Relaxed structures from a DFT study of Mo substituting for Si at the metastable form of the coincidence interface of tetragonal MoSi2(110) with O-terminated α-quartz SiO2(0001)

They can include metastable forms and reference structures, such as a clean host or a free molecule. Learned potentials proposed many of the starting structures, and made any amorphous part.

A periodic cell (Mo48O84Si128), relaxed in r2SCAN with the first 48 atoms held:
260
Lattice="13.5521 0 0 6.7438 11.755 0 -0.3492 -0.0214 22.9423" pbc="T T T"
Si 16.511 5.204 0.283
Si 14.201 8.97 0.311
Si 11.928 5.315 0.405
Si 16.348 10.415 0.366
Si 7.39 2.471 0.475
Si 7.372 5.053 0.524
Si 7.349 10.39 0.49
Si 11.913 10.464 0.505
Si 9.685 6.475 0.552
Si 2.932 2.704 0.697
Mo 14.153 3.912 0.733
Mo 16.514 7.814 0.707
Mo 9.684 11.626 0.666
Mo 9.665 3.846 0.772
Si 14.214 6.468 0.814
Mo 7.365 7.794 0.77
Mo 11.899 7.837 0.845
Mo 18.674 11.575 0.752
Mo 14.141 11.664 0.805
Si 5.2 1.276 0.875
Si 9.543 1.252 0.949
Mo 5.162 3.832 0.851
Si 5.188 6.374 0.884
Si 9.77 9.127 0.893
Si 18.676 9.068 0.992
Si 13.552 1.611 1.136
Si 11.629 4.915 20.429
Si 16.412 6.561 20.674
Si 6.897 3.696 20.789
Si 12.889 10.057 20.752
Si 10.749 0.169 20.889
Si 2.037 1.526 20.91
O 11.441 3.391 20.943
Si 7.869 8.209 20.998
O 2.691 5.187 21.535
O 13.506 8.804 21.571
O 2.252 0.127 21.681
O 7.321 2.45 21.734
O 11.479 5.898 21.707
O 16.265 7.817 21.652
O 6.627 4.956 21.784
O 17.121 10.687 21.896
O 12.354 11.065 21.929
O 11.217 1.247 22.045
O 7.086 9.258 22.014
O 1.825 2.641 22.101
O 8.364 7.029 22.054
Si 11.406 2.902 22.54
Mo 1.799 1.875 2.913
Si 8.574 3.196 2.944
Si 10.803 4.493 2.891
Si 15.307 4.519 2.927
Si 15.349 7.136 2.948
Si 13.058 8.444 2.946
Si 8.551 11.028 2.92
Si 13.067 11.011 2.931
Si 17.546 11.025 2.918
Si 8.533 0.545 3.037
Si 4.029 0.554 2.975
Mo 6.291 1.879 3.043
Mo 10.834 1.863 3.018
Si 4.047 3.219 2.994
Si 13.046 3.299 2.958
Si 6.303 4.471 2.957
Mo 4.034 5.822 3.041
Mo 8.556 5.817 2.97
Mo 13.071 5.832 2.993
Si 6.311 7.105 3.005
Si 10.82 7.121 2.975
Si 8.514 8.401 2.964
Si 17.531 8.411 3.047
Mo 6.295 9.72 3.042
Mo 10.786 9.736 3.049
Mo 15.322 9.721 3.042
Si 13.071 0.463 3.095
Si 0.673 1.249 5.241
Si 5.189 1.235 5.222
Si 9.718 1.249 5.237
Si 2.896 2.534 5.219
Mo 9.696 3.844 5.244
Mo 14.205 3.836 5.224
Si 7.448 5.15 5.225
Si 11.944 5.156 5.247
Si 5.153 6.447 5.234
Si 9.666 6.438 5.215
Si 14.177 6.455 5.217
Si 5.169 9.069 5.249
Si 9.684 9.07 5.231
Si 14.201 9.076 5.226
Si 16.433 10.366 5.236
Mo 9.652 11.697 5.236
Si 7.438 2.543 5.266
Si 11.942 2.547 5.252
Mo 5.169 3.843 5.252
Si 2.901 5.154 5.252
Mo 7.422 7.755 5.259
Mo 11.936 7.758 5.253
Mo 16.447 7.764 5.276
Si 7.42 10.357 5.263
Si 11.93 10.367 5.257
Mo 14.185 11.681 5.273
Mo 18.703 11.68 5.266
Si 4.049 0.574 7.462
Si 8.577 0.613 7.499
Si 13.063 0.583 7.506
Mo 1.779 1.891 7.486
Mo 6.31 1.885 7.499
Mo 10.826 1.897 7.498
Si 4.05 3.207 7.475
Si 6.311 4.483 7.516
Si 15.338 4.486 7.542
Mo 4.025 5.813 7.486
Mo 8.567 5.797 7.511
Mo 13.073 5.783 7.522
Si 6.3 7.098 7.513
Si 10.822 7.104 7.48
Si 15.323 7.119 7.491
Si 8.55 8.399 7.513
Si 13.097 8.427 7.533
Si 17.597 8.415 7.517
Mo 6.292 9.701 7.486
Mo 10.799 9.715 7.496
Mo 15.305 9.7 7.54
Si 8.538 11.02 7.518
Si 13.055 11.012 7.506
Si 17.591 11.04 7.508
Si 8.563 3.182 7.593
Si 13.065 3.184 7.566
Si 10.81 4.46 7.568
Mo 5.198 3.841 9.64
Si 0.625 1.239 9.698
Si 5.174 1.238 9.703
Si 2.947 2.468 9.67
Si 5.141 6.445 9.745
Si 9.705 6.451 9.719
Si 14.242 6.47 9.719
Mo 7.448 7.707 9.724
Mo 12.013 7.78 9.721
Mo 16.455 7.826 9.723
Si 16.455 10.44 9.681
Mo 14.174 11.632 9.66
Mo 9.607 11.671 9.695
Mo 18.717 11.722 9.668
Si 9.769 1.266 9.799
Mo 14.3 3.811 9.816
Si 7.438 5.107 9.787
Si 12.059 5.092 9.812
Si 3.016 5.212 9.812
Si 9.722 9.045 9.771
Si 5.221 9.106 9.789
Si 7.362 10.318 9.752
Si 11.884 10.384 9.78
Mo 9.72 3.846 9.862
Mo 7.411 2.504 10.16
Mo 14.218 9.144 10.354
Mo 12.035 2.477 10.784
Si 15.508 3.882 11.937
Si 16.621 8.69 11.939
Si 8.867 11.338 11.938
O 9.931 3.8 11.999
Si 7.48 6.802 11.968
Si 6.755 1.21 12.058
Si 12.281 7.604 12.063
O 3.334 3.124 12.454
O 12.46 1.957 12.602
O 15.427 9.649 12.611
O 0.762 0.008 12.741
O 5.26 1.191 12.766
O 8.515 5.895 12.838
O 9.49 10.162 12.849
O 6.098 6.782 12.875
O 13.509 6.94 12.89
O 17.891 8.861 12.953
O 7.686 0.345 13.092
O 15.182 4.866 13.185
O 11.264 8.137 13.203
Si 9.245 4.483 13.277
Si 4.336 2.325 13.473
Si 13.275 0.949 13.578
Si 5.331 7.871 13.794
Si 15.041 10.776 13.77
Si 14.228 5.937 13.934
Si 10.283 9.228 13.879
O 8.069 3.591 14.042
O 5.367 3.342 14.202
O 12.204 0.044 14.398
O 10.401 4.842 14.37
O 3.344 1.515 14.463
O 6.478 8.763 14.5
O 14.224 1.747 14.636
O 16.354 11.193 14.598
O 13.074 5.147 14.718
O 9.163 8.395 14.677
O 13.904 10.07 14.668
O 15.214 6.836 14.849
O 4.365 7.098 14.821
O 11.2 10.206 14.771
Si 6.768 3.516 15.025
Si 2.079 1.783 15.442
Si 11.612 5.029 15.414
Si 17.695 11.626 15.409
Si 7.773 8.623 15.467
Si 12.585 10.172 15.607
Si 16.578 6.976 15.718
O 6.626 4.904 15.84
O 2.249 3.263 16.037
O 6.887 2.255 16.056
O 10.698 1.268 16.195
O 11.364 6.412 16.226
O 7.906 9.992 16.287
O 11.715 3.737 16.381
O 7.578 7.344 16.402
O 12.643 11.545 16.436
O 12.541 8.844 16.511
O 18.005 10.441 16.475
O 2.15 0.667 16.604
O 3.239 5.659 16.606
O 16.418 8.31 16.613
Si 7.178 5.901 16.98
Si 6.467 1.123 17.147
Si 11.163 2.457 17.198
Si 2.549 4.331 17.201
Si 11.905 7.546 17.241
Si 8.396 11.082 17.357
Si 17.24 9.411 17.476
O 8.516 5.237 17.591
O 14.666 4.74 17.814
O 7.809 0.689 17.956
O 9.88 2.974 18.047
O 5.997 6.182 18.047
O 5.28 1.661 18.113
O 13.126 6.942 18.095
O 10.635 8.039 18.127
O 12.343 1.882 18.163
O 7.106 11.456 18.24
O 3.584 3.712 18.259
O 16.155 10.268 18.331
O 9.597 10.486 18.266
O 4.803 8.623 18.361
Si 9.253 4.323 18.695
Si 14.054 5.847 18.823
Si 15.225 11.417 19.012
Si 13.13 0.814 19.097
Si 4.432 2.634 19.102
Si 5.446 7.303 19.084
Si 10.242 9.261 19.116
O 10.473 5.196 19.325
O 15.284 6.612 19.512
O 8.131 3.949 19.785
O 13.117 5.041 19.845
O 11.611 9.708 19.832
O 14.026 10.74 19.841
O 9.459 0.525 19.994
O 0.674 1.568 20.021
O 3.358 1.824 20.008
O 5.514 3.404 20.014
O 4.325 6.589 19.976
O 6.747 7.733 19.957
O 18.787 11.716 19.957
O 9.145 8.782 20.213

A periodic cell (Mo48O84Si128), relaxed in r2SCAN with the first 48 atoms held:
260
Lattice="13.5521 0 0 6.7438 11.755 0 -0.3492 -0.0214 22.9423" pbc="T T T"
Si 16.511 5.204 0.283
Si 14.201 8.97 0.311
Si 11.928 5.315 0.405
Si 16.348 10.415 0.366
Si 7.39 2.471 0.475
Si 7.372 5.053 0.524
Si 7.349 10.39 0.49
Si 11.913 10.464 0.505
Si 9.685 6.475 0.552
Si 2.932 2.704 0.697
Mo 14.153 3.912 0.733
Mo 16.514 7.814 0.707
Mo 9.684 11.626 0.666
Mo 9.665 3.846 0.772
Si 14.214 6.468 0.814
Mo 7.365 7.794 0.77
Mo 11.899 7.837 0.845
Mo 18.674 11.575 0.752
Mo 14.141 11.664 0.805
Si 5.2 1.276 0.875
Si 9.543 1.252 0.949
Mo 5.162 3.832 0.851
Si 5.188 6.374 0.884
Si 9.77 9.127 0.893
Si 18.676 9.068 0.992
Si 13.552 1.611 1.136
Si 11.629 4.915 20.429
Si 16.412 6.561 20.674
Si 6.897 3.696 20.789
Si 12.889 10.057 20.752
Si 10.749 0.169 20.889
Si 2.037 1.526 20.91
O 11.441 3.391 20.943
Si 7.869 8.209 20.998
O 2.691 5.187 21.535
O 13.506 8.804 21.571
O 2.252 0.127 21.681
O 7.321 2.45 21.734
O 11.479 5.898 21.707
O 16.265 7.817 21.652
O 6.627 4.956 21.784
O 17.121 10.687 21.896
O 12.354 11.065 21.929
O 11.217 1.247 22.045
O 7.086 9.258 22.014
O 1.825 2.641 22.101
O 8.364 7.029 22.054
Si 11.406 2.902 22.54
Mo 1.792 1.874 2.915
Si 8.566 3.194 2.938
Si 10.797 4.492 2.884
Si 15.301 4.519 2.924
Si 13.052 8.444 2.944
Si 8.541 11.026 2.921
Si 13.062 11.009 2.93
Si 17.54 11.024 2.916
Si 8.524 0.542 3.04
Si 4.02 0.552 2.973
Mo 6.281 1.878 3.046
Mo 10.824 1.859 3.02
Si 4.04 3.219 2.994
Si 13.04 3.297 2.955
Si 6.294 4.471 2.958
Mo 4.027 5.823 3.045
Mo 8.545 5.818 2.968
Mo 13.064 5.831 2.99
Si 6.302 7.108 3.007
Si 10.81 7.122 2.966
Si 15.347 7.138 2.95
Si 8.504 8.402 2.964
Mo 6.285 9.718 3.05
Mo 15.317 9.717 3.042
Si 13.061 0.462 3.098
Si 17.527 8.411 3.051
Mo 10.778 9.736 3.052
Si 0.661 1.245 5.242
Si 5.178 1.233 5.22
Si 9.706 1.246 5.237
Si 2.883 2.532 5.218
Si 11.93 2.544 5.242
Mo 9.681 3.844 5.238
Mo 14.193 3.832 5.221
Si 7.431 5.152 5.218
Si 11.928 5.152 5.23
Si 9.649 6.439 5.203
Si 5.137 6.451 5.241
Si 14.165 6.451 5.204
Mo 11.921 7.756 5.247
Si 9.665 9.073 5.232
Si 14.19 9.076 5.227
Si 16.425 10.362 5.224
Mo 9.639 11.7 5.24
Si 7.424 2.537 5.254
Mo 5.157 3.843 5.257
Si 2.889 5.154 5.251
Mo 7.408 7.756 5.266
Mo 16.433 7.769 5.293
Si 5.154 9.072 5.274
Si 7.397 10.354 5.279
Si 11.917 10.371 5.255
Mo 14.176 11.673 5.281
Mo 18.69 11.678 5.276
Si 4.017 0.569 7.457
Si 8.56 0.604 7.488
Si 13.047 0.587 7.506
Mo 1.759 1.889 7.493
Mo 6.296 1.877 7.508
Mo 10.799 1.908 7.495
Si 4.04 3.2 7.488
Si 8.569 3.198 7.534
Si 6.285 4.49 7.505
Si 15.313 4.472 7.543
Mo 4.015 5.801 7.49
Mo 8.543 5.782 7.507
Mo 13.06 5.776 7.502
Si 6.285 7.112 7.527
Si 10.785 7.093 7.466
Si 15.299 7.077 7.474
Si 8.527 8.398 7.522
Si 13.039 8.409 7.485
Mo 6.267 9.7 7.521
Mo 10.773 9.721 7.489
Si 8.499 11.014 7.518
Si 17.57 11.032 7.54
Si 13.051 3.181 7.551
Si 10.801 4.468 7.555
Si 17.614 8.426 7.591
Mo 15.265 9.716 7.586
Si 13.022 11.031 7.552
Mo 5.144 3.845 9.634
Si 0.575 1.249 9.706
Si 5.102 1.259 9.68
Si 2.918 2.448 9.688
Si 9.679 6.424 9.714
Si 14.183 6.401 9.742
Mo 11.952 7.749 9.672
Mo 16.405 7.787 9.71
Mo 9.567 11.646 9.685
Mo 18.683 11.696 9.687
Si 9.779 1.287 9.751
Si 7.368 2.581 9.77
Mo 9.714 3.844 9.81
Mo 14.283 3.806 9.826
Si 12.017 5.047 9.777
Si 7.443 5.097 9.757
Si 2.961 5.195 9.776
Si 5.111 6.466 9.751
Mo 7.443 7.705 9.766
Si 9.692 9.023 9.751
Si 7.338 10.317 9.804
Si 11.797 10.382 9.811
Mo 14.119 11.73 9.771
Mo 14.193 9.097 9.908
Si 16.453 10.467 9.862
Mo 5.119 9.137 10.351
Mo 11.92 2.476 10.836
Si 15.526 3.898 11.929
Si 16.663 8.899 11.874
Si 8.87 11.341 11.944
Si 6.704 0.571 11.986
O 9.978 3.651 11.975
Si 7.569 6.701 11.963
Si 12.251 7.553 12.012
O 3.413 3.189 12.402
O 5.341 1.274 12.57
O 12.443 1.972 12.648
O 18.207 8.785 12.618
O 0.786 0.032 12.758
O 8.668 5.822 12.781
O 13.502 6.934 12.84
O 9.52 10.185 12.868
O 6.243 6.629 12.951
O 15.707 9.615 12.973
O 15.22 4.892 13.178
O 11.235 8.089 13.151
O 7.573 0.19 13.303
Si 9.34 4.394 13.255
Si 4.41 2.342 13.388
Si 13.309 0.985 13.593
Si 5.457 7.835 13.696
Si 14.253 5.973 13.905
Si 10.363 9.251 13.859
O 8.133 3.558 14.026
Si 15.151 10.737 14.002
O 5.45 3.321 14.139
O 10.498 4.757 14.342
O 3.42 1.52 14.373
O 6.586 8.749 14.406
O 12.292 0.066 14.469
O 14.3 1.805 14.601
O 11.414 10.219 14.608
O 13.123 5.19 14.732
O 4.342 7.234 14.682
O 16.405 11.381 14.749
O 15.222 6.896 14.81
O 9.282 8.492 14.776
Si 6.826 3.499 15.002
O 14.094 9.996 14.965
Si 2.167 1.78 15.389
Si 11.661 5.05 15.418
Si 7.822 8.64 15.455
Si 17.797 11.696 15.501
Si 16.605 7.028 15.644
Si 12.642 10.177 15.662
O 6.66 4.889 15.814
O 2.364 3.235 16.035
O 6.916 2.255 16.052
O 11.34 6.441 16.19
O 10.83 1.341 16.265
O 7.601 7.328 16.336
O 7.831 9.984 16.322
O 12.603 11.58 16.442
O 2.222 0.611 16.503
O 11.786 3.817 16.454
O 3.291 5.676 16.485
O 18.072 10.478 16.539
O 16.481 8.331 16.589
O 12.42 8.893 16.588
Si 7.186 5.907 16.951
Si 6.464 1.144 17.149
Si 2.608 4.37 17.152
Si 11.224 2.54 17.263
Si 11.862 7.536 17.261
Si 8.406 11.092 17.332
Si 17.267 9.43 17.489
O 8.516 5.263 17.596
O 14.717 4.784 17.753
O 7.799 0.69 17.96
O 5.995 6.213 18.003
O 5.278 1.71 18.099
O 9.893 3.015 18.053
O 13.122 6.931 18.058
O 10.602 7.984 18.184
O 9.596 10.465 18.239
O 7.143 11.556 18.212
O 12.374 1.981 18.257
O 3.62 3.794 18.261
O 16.15 10.271 18.32
O 4.809 8.638 18.394
Si 9.246 4.351 18.703
Si 14.06 5.844 18.792
Si 15.224 11.418 19.011
Si 13.135 0.847 19.121
Si 4.424 2.671 19.095
Si 5.449 7.301 19.081
Si 10.236 9.257 19.121
O 10.457 5.219 19.348
O 15.273 6.608 19.517
O 8.117 3.952 19.773
O 13.104 5.027 19.795
O 11.611 9.713 19.823
O 14.029 10.736 19.841
O 18.783 11.716 19.943
O 9.459 0.525 19.992
O 3.328 1.848 19.968
O 5.503 3.405 20.035
O 4.323 6.581 19.963
O 6.757 7.712 19.955
O 0.655 1.577 20.075
O 9.137 8.813 20.229

A periodic cell (Mo48O84Si128), relaxed in r2SCAN with the first 48 atoms held:
260
Lattice="13.5521 0 0 6.7438 11.755 0 -0.3492 -0.0214 22.9423" pbc="T T T"
Si 16.511 5.204 0.283
Si 14.201 8.97 0.311
Si 11.928 5.315 0.405
Si 16.348 10.415 0.366
Si 7.39 2.471 0.475
Si 7.372 5.053 0.524
Si 7.349 10.39 0.49
Si 11.913 10.464 0.505
Si 9.685 6.475 0.552
Si 2.932 2.704 0.697
Mo 14.153 3.912 0.733
Mo 16.514 7.814 0.707
Mo 9.684 11.626 0.666
Mo 9.665 3.846 0.772
Si 14.214 6.468 0.814
Mo 7.365 7.794 0.77
Mo 11.899 7.837 0.845
Mo 18.674 11.575 0.752
Mo 14.141 11.664 0.805
Si 5.2 1.276 0.875
Si 9.543 1.252 0.949
Mo 5.162 3.832 0.851
Si 5.188 6.374 0.884
Si 9.77 9.127 0.893
Si 18.676 9.068 0.992
Si 13.552 1.611 1.136
Si 11.629 4.915 20.429
Si 16.412 6.561 20.674
Si 6.897 3.696 20.789
Si 12.889 10.057 20.752
Si 10.749 0.169 20.889
Si 2.037 1.526 20.91
O 11.441 3.391 20.943
Si 7.869 8.209 20.998
O 2.691 5.187 21.535
O 13.506 8.804 21.571
O 2.252 0.127 21.681
O 7.321 2.45 21.734
O 11.479 5.898 21.707
O 16.265 7.817 21.652
O 6.627 4.956 21.784
O 17.121 10.687 21.896
O 12.354 11.065 21.929
O 11.217 1.247 22.045
O 7.086 9.258 22.014
O 1.825 2.641 22.101
O 8.364 7.029 22.054
Si 11.406 2.902 22.54
Mo 1.794 1.881 2.919
Si 8.569 3.204 2.942
Si 10.799 4.502 2.887
Si 15.302 4.526 2.925
Si 15.344 7.144 2.947
Si 13.052 8.451 2.945
Si 8.544 11.033 2.919
Si 13.061 11.017 2.933
Si 17.54 11.032 2.916
Si 8.524 0.55 3.038
Si 4.022 0.559 2.973
Mo 6.282 1.888 3.045
Mo 10.826 1.872 3.022
Si 4.043 3.226 2.996
Si 13.042 3.305 2.956
Si 6.296 4.48 2.958
Mo 4.029 5.829 3.046
Mo 8.55 5.824 2.977
Mo 13.065 5.84 2.996
Si 6.307 7.113 3.01
Si 10.814 7.129 2.975
Si 8.508 8.408 2.963
Si 17.524 8.417 3.046
Mo 6.289 9.725 3.045
Mo 15.317 9.726 3.046
Si 13.063 0.469 3.096
Mo 10.78 9.741 3.054
Si 5.182 1.247 5.217
Si 0.663 1.261 5.238
Si 9.709 1.261 5.233
Si 2.886 2.548 5.221
Si 11.932 2.559 5.249
Mo 14.194 3.85 5.23
Si 7.439 5.167 5.227
Si 11.933 5.17 5.241
Si 5.14 6.459 5.239
Si 9.653 6.455 5.22
Si 14.166 6.468 5.215
Si 5.156 9.081 5.246
Si 9.671 9.082 5.236
Si 14.189 9.093 5.228
Si 16.418 10.38 5.237
Mo 9.645 11.709 5.244
Si 7.429 2.555 5.257
Mo 5.162 3.858 5.265
Mo 9.685 3.862 5.254
Si 2.892 5.168 5.254
Mo 7.414 7.766 5.272
Mo 11.925 7.771 5.263
Mo 16.433 7.776 5.285
Si 7.408 10.366 5.264
Si 11.914 10.376 5.27
Mo 14.175 11.693 5.273
Mo 18.693 11.691 5.27
Si 4.025 0.593 7.459
Si 8.563 0.616 7.486
Si 13.045 0.602 7.505
Mo 1.76 1.912 7.489
Mo 6.308 1.9 7.506
Mo 10.802 1.915 7.498
Si 4.043 3.223 7.489
Si 8.58 3.217 7.548
Si 6.289 4.508 7.525
Si 15.317 4.504 7.544
Mo 4.023 5.834 7.511
Mo 13.062 5.801 7.523
Si 6.295 7.126 7.503
Si 10.804 7.132 7.477
Si 15.3 7.139 7.485
Si 13.072 8.442 7.538
Si 17.569 8.436 7.516
Mo 6.262 9.716 7.484
Mo 10.769 9.728 7.512
Si 8.521 11.03 7.504
Si 13.028 11.043 7.518
Si 17.571 11.058 7.514
Si 13.053 3.199 7.558
Si 10.815 4.483 7.582
Mo 8.547 5.808 7.553
Si 8.566 8.438 7.565
Mo 15.273 9.739 7.568
Mo 5.142 3.864 9.641
Si 0.605 1.251 9.706
Si 5.104 1.289 9.661
Si 2.927 2.483 9.673
Si 9.749 6.466 9.732
Si 14.213 6.486 9.707
Mo 7.488 7.781 9.743
Mo 16.397 7.86 9.726
Si 7.347 10.359 9.723
Si 11.843 10.377 9.729
Si 16.391 10.495 9.703
Mo 9.592 11.696 9.679
Mo 14.089 11.711 9.732
Mo 18.702 11.731 9.67
Si 9.78 1.298 9.765
Si 7.362 2.58 9.782
Mo 14.29 3.825 9.824
Mo 9.731 3.857 9.838
Si 7.463 5.109 9.821
Si 12.034 5.063 9.816
Si 2.958 5.227 9.794
Si 5.096 6.462 9.765
Mo 11.987 7.792 9.757
Si 5.183 9.135 9.783
Mo 9.58 9.054 10.422
Mo 14.191 9.134 10.415
Mo 11.998 2.433 10.796
Si 6.699 0.541 11.946
Si 15.533 3.844 11.928
Si 7.567 6.685 11.926
Si 8.904 11.261 11.927
O 9.912 3.681 11.983
Si 16.644 8.671 11.951
Si 12.333 7.465 12.062
O 3.418 3.12 12.379
O 9.631 9.826 12.526
O 5.336 1.216 12.56
O 12.538 1.806 12.577
O 15.482 9.607 12.697
O 6.176 6.718 12.825
O 13.599 6.808 12.832
O 7.574 11.515 12.849
O 8.608 5.85 12.862
O 17.941 8.779 12.933
O 7.612 0.237 13.265
Si 9.312 4.415 13.275
O 15.225 4.738 13.25
O 11.329 7.889 13.281
Si 4.424 2.298 13.373
Si 13.358 0.836 13.575
Si 5.412 7.805 13.751
Si 10.398 9.103 13.791
Si 14.307 5.876 13.945
Si 15.111 10.696 13.884
O 5.468 3.295 14.096
O 8.147 3.553 14.075
O 10.518 4.767 14.315
O 3.466 1.498 14.406
O 6.558 8.728 14.42
O 12.302 0.002 14.481
O 0.796 1.703 14.536
O 11.361 10.2 14.485
O 16.444 11.181 14.62
O 9.242 8.517 14.72
O 13.15 5.179 14.809
O 15.324 6.824 14.774
O 4.478 7.04 14.817
O 14.036 9.966 14.84
Si 6.814 3.461 15.006
Si 2.178 1.719 15.382
Si 11.658 5.001 15.425
Si 7.802 8.602 15.45
Si 17.767 11.609 15.457
Si 12.592 10.141 15.562
Si 16.666 6.931 15.683
O 6.619 4.831 15.841
O 6.882 2.197 16.034
O 2.297 3.169 16.056
O 10.734 1.253 16.218
O 11.31 6.358 16.243
O 7.631 7.256 16.285
O 11.753 3.712 16.393
O 7.815 9.911 16.365
O 12.571 11.523 16.381
O 2.221 0.539 16.482
O 3.271 5.593 16.549
O 12.36 8.833 16.456
O 18.048 10.427 16.528
O 16.502 8.26 16.587
Si 7.183 5.863 16.946
Si 6.446 1.072 17.122
Si 11.179 2.45 17.217
Si 2.574 4.287 17.184
Si 11.866 7.504 17.237
Si 8.406 11.042 17.34
Si 17.261 9.377 17.487
O 8.514 5.213 17.583
O 14.697 4.728 17.793
O 7.795 0.608 17.905
O 9.881 2.967 18.041
O 6.01 6.206 18.005
O 13.166 6.944 18.01
O 5.286 1.625 18.111
O 12.346 1.891 18.196
O 10.637 7.967 18.19
O 9.614 10.436 18.232
O 7.159 11.514 18.232
O 3.607 3.698 18.258
O 16.137 10.208 18.316
O 4.815 8.618 18.398
Si 9.252 4.314 18.695
Si 14.067 5.847 18.786
Si 15.229 11.378 18.992
Si 13.141 0.821 19.114
Si 4.443 2.61 19.1
Si 5.457 7.284 19.087
Si 10.249 9.236 19.123
O 10.465 5.187 19.329
O 15.286 6.608 19.503
O 8.129 3.941 19.783
O 13.099 5.063 19.799
O 11.617 9.708 19.822
O 14.032 10.732 19.845
O 9.474 0.498 19.955
O 0.667 1.586 20.043
O 3.357 1.81 19.999
O 5.522 3.386 20.007
O 4.328 6.566 19.968
O 6.76 7.705 19.958
O 18.8 11.708 19.965
O 9.143 8.797 20.224
